Relaxed structures from a DFT study of the aqueous oxidation of the Ga-As bond of GaCl2(H2O)-AsH2 (a cluster model of GaAs) by Br2; 3 further explicit waters, multistep oxidation

They can include metastable forms and fragments. Learned potentials proposed many of the starting structures.

The reactants' complex (1 As, 2 Br, 2 Cl, 1 Ga, 10 H and 4 O atoms, singlet), relaxed in B3LYP-D4 in a continuum of water:
20
pbc="F F F"
O 0.13 0.387 -0.81
Ga 0.546 1.534 0.76
Cl 2.478 2.427 0.052
Cl -1.032 3.125 0.59
As 0.474 0.13 2.737
Br 1.709 -1.748 -0.896
Br 3.086 -3.672 -0.922
O 0.343 1.533 -3.144
O -2.125 -0.82 -0.629
O -1.721 -2.343 1.588
H -0.792 -0.062 -0.76
H 0.211 0.835 -1.715
H 1.989 -0.006 2.822
H 0.426 1.319 3.687
H 1.235 1.413 -3.509
H 0.238 2.495 -3.062
H -2.849 -0.207 -0.427
H -2.034 -1.396 0.175
H -1.224 -3.149 1.372
H -1.09 -1.793 2.092

The products' complex (1 As, 2 Br, 2 Cl, 1 Ga, 10 H and 4 O atoms, singlet), relaxed in B3LYP-D4 in a continuum of water:
20
pbc="F F F"
O -0.334 0.079 -1.68
Ga -0.076 1.949 -2.004
Cl 2.1 2.265 -2.017
Cl -1.007 2.358 -3.954
As 0.359 1.098 1.826
Br -1.129 3.199 -0.294
Br 1.068 -0.402 3.651
O -2.132 -0.822 -0.101
O 1.659 -1.31 -0.679
O -0.278 -2.493 0.989
H 2.213 -1.814 -1.297
H -1.111 -0.217 -1.072
H 0.519 2.35 2.686
H -1.114 0.959 2.196
H -2.386 -0.153 0.555
H -1.543 -1.453 0.392
H 2.274 -0.754 -0.171
H 0.475 -0.422 -1.349
H 0.467 -2.18 0.43
H -0.025 -2.236 1.892

An intermediate (1 As, 2 Br, 2 Cl, 1 Ga, 10 H and 4 O atoms, singlet), relaxed in B3LYP-D4 in a continuum of water:
20
pbc="F F F"
O -0.5 0.123 2.242
Ga -0.407 1.981 1.781
Cl -2.449 2.755 1.766
Cl 0.968 2.999 3.137
As 0.478 1.916 -0.57
Br -1.306 1.885 -2.101
Br 2.161 -1.578 1.879
O 0.263 -2.036 -0.778
O -1.93 -1.196 0.612
O 1.592 -0.938 -3.001
H 0.38 -0.365 2.2
H -1.136 -0.405 1.609
H 1.248 0.706 -1.003
H 1.265 3.093 -1.062
H 1.091 -1.304 -2.238
H 0.207 -2.989 -0.949
H -2.509 -0.62 0.088
H 0.893 -1.952 -0.021
H 0.915 -0.562 -3.582
H -1.225 -1.513 -0.009

An intermediate (1 As, 2 Br, 2 Cl, 1 Ga, 10 H and 4 O atoms, singlet), relaxed in B3LYP-D4 in a continuum of water:
20
pbc="F F F"
O 3.263 -0.199 -0.742
Ga -2.562 1.047 0.015
Cl -2.935 3.06 0.787
Cl -4.257 0.179 -1.056
As -1.569 -0.472 1.715
Br -0.442 -1.445 -2.806
Br 1.452 2.374 0.28
O -1.114 1.24 -1.277
O 1.384 -1.809 -0.254
O 0.224 -0.403 1.619
H 4.048 -0.315 -0.18
H 2.859 0.655 -0.455
H -1.78 -1.941 1.539
H -1.857 -0.174 3.155
H 0.54 0.498 1.349
H -0.874 0.399 -1.784
H 2.211 -1.197 -0.453
H -0.266 1.603 -0.882
H 0.885 -1.346 0.498
H 0.789 -1.754 -1.068

An intermediate (1 As, 2 Br, 2 Cl, 1 Ga, 10 H and 4 O atoms, singlet), relaxed in B3LYP-D4 in a continuum of water:
20
pbc="F F F"
O -0.275 1.915 0.29
Ga -0.992 1.151 -1.31
Cl 0.538 1.364 -2.861
Cl -2.858 2.227 -1.712
As -1.493 -1.267 -0.97
Br -1.752 1.037 2.95
Br -2.473 -1.518 -3.279
O 2.011 -1.251 0.645
O -0.664 -1.378 1.05
O 2.176 1.468 0.737
H 0.736 1.749 0.468
H -0.769 1.698 1.139
H -2.733 -1.772 -0.313
H -0.533 -2.383 -1.204
H 2.195 -1.639 -0.227
H 2.563 -1.753 1.267
H -0.983 -0.648 1.642
H 0.325 -1.297 0.983
H 2.243 0.483 0.678
H 2.737 1.814 0.026

An intermediate (1 As, 2 Br, 2 Cl, 1 Ga, 10 H and 4 O atoms, singlet), relaxed in B3LYP-D4 in a continuum of water:
20
pbc="F F F"
O -0.18 1.826 -0.206
Ga -1.621 1.079 -1.465
Cl -0.675 1.959 -3.267
Cl -3.195 2.256 -0.438
As -0.825 -1.289 -0.91
Br -0.508 1.594 2.984
Br -3.255 -0.566 -2.644
O 0.308 -1.49 2.54
O 0.766 -1.532 0.102
O 2.215 0.548 -0.526
H -0.357 1.739 0.773
H 0.719 1.434 -0.35
H -1.68 -2.178 -0.057
H -0.426 -2.179 -2.05
H 0.072 -0.548 2.76
H 1.104 -1.69 3.06
H 0.587 -1.521 1.158
H 1.414 -0.783 -0.112
H 2.94 0.809 0.067
H 2.598 0.531 -1.419

An intermediate (1 As, 2 Br, 2 Cl, 1 Ga, 10 H and 4 O atoms, singlet), relaxed in B3LYP-D4 in a continuum of water:
20
pbc="F F F"
O -1.414 2.285 1.103
Ga -0.544 -1.562 2.098
Cl -0.945 0.102 3.535
Cl -0.532 -3.476 3.21
As 1.756 -1.209 1.173
Br 1.055 -1.934 -3.06
Br -2.166 -1.56 0.392
O 1.771 -0.342 -0.392
O -0.978 0.645 -2.823
O 0.193 1.692 -0.814
H -2.34 2.172 0.833
H -1.305 1.69 1.87
H 2.569 -2.441 0.905
H 2.645 -0.305 1.969
H -0.458 1.888 -0.046
H 1.53 -0.94 -1.162
H -0.419 -0.155 -2.989
H 0.813 0.94 -0.544
H -0.329 1.33 -1.629
H -0.901 1.18 -3.629

An intermediate (1 As, 2 Br, 2 Cl, 1 Ga, 10 H and 4 O atoms, singlet), relaxed in B3LYP-D4 in a continuum of water:
20
pbc="F F F"
O -1.469 1.712 -0.988
Ga 1.701 -0.939 -0.419
Cl 2.107 1.22 -0.725
Cl 1.387 -1.86 -2.417
As -0.392 -1.4 0.904
Br 3.489 -1.93 0.746
Br -0.187 -3.923 0.6
O -0.859 0.637 1.339
O -1.711 -0.565 -2.486
O 1.289 1.688 2.528
H -0.081 1.086 1.777
H -0.724 2.219 -1.347
H -1.778 -1.435 0.357
H -0.41 -1.565 2.387
H 1.14 2.529 2.99
H -1.054 1.116 0.473
H -1.975 -0.412 -3.407
H 1.911 1.904 1.813
H -1.543 0.918 -1.576
H -0.841 -0.999 -2.548
